Relaxed structures: Fm-3m BaO(100) on Fm-3m LaN(100)

1 cell of BaO(100) on 1 of LaN(100), with [01-1] along [011]; the film is strained by −4.1% and −4.1% in the plane and +3.3% along its normal. The learned potential PET-MAD placed the film on the substrate, for up to three pairs of terminations. DFT then relaxed up to 6 Å on each side of the interface, with the rest of the substrate held and the rest of the film rigid, and the same atoms of each slab alone.

The interface (7 Ba, 9 La, 9 N and 7 O atoms), relaxed in r2SCAN+rVV10:
32
Lattice="3.7406 0 0 0 3.7406 0 0 0 53.76" pbc="T T F"
La 0.002 0.002 6.508
N 1.864 1.858 6.602
N 3.737 0.003 8.954
La 1.873 1.87 9.035
La 0 0 11.629
N 1.87 1.87 11.629
N 0 0 14.274
La 1.87 1.87 14.274
La 0 0 16.919
N 1.87 1.87 16.919
N 0 0 19.564
La 1.87 1.87 19.564
La 0 0 22.209
N 1.87 1.87 22.209
N 0.001 0.009 24.888
La 1.87 1.86 24.858
N 1.871 1.921 27.4
La 3.74 3.722 27.471
O 3.74 3.739 30.076
Ba 1.87 1.865 30.251
Ba 3.739 0.004 33.11
O 1.868 1.877 33.165
O 3.738 0.004 35.945
Ba 1.868 1.874 35.945
Ba 3.738 0.004 38.793
O 1.868 1.874 38.793
O 3.738 0.004 41.641
Ba 1.868 1.874 41.641
Ba 3.739 0.005 44.503
O 1.868 1.879 44.575
O 3.739 0 47.147
Ba 1.87 1.872 47.345

The strained slab of Fm-3m BaO(100) alone (7 Ba and 7 O atoms), relaxed in r2SCAN+rVV10:
14
Lattice="3.7406 0 0 0 3.7406 0 0 0 30.24" pbc="T T F"
Ba 1.864 1.873 6.578
O 3.734 0.002 6.764
O 1.864 1.873 9.289
Ba 3.734 0.003 9.411
O 3.734 0.003 12.272
Ba 1.863 1.874 12.272
Ba 3.734 0.003 15.12
O 1.863 1.874 15.12
O 3.734 0.003 17.968
Ba 1.863 1.874 17.968
Ba 3.735 0.005 20.83
O 1.863 1.878 20.902
O 3.734 3.74 23.474
Ba 1.866 1.872 23.672
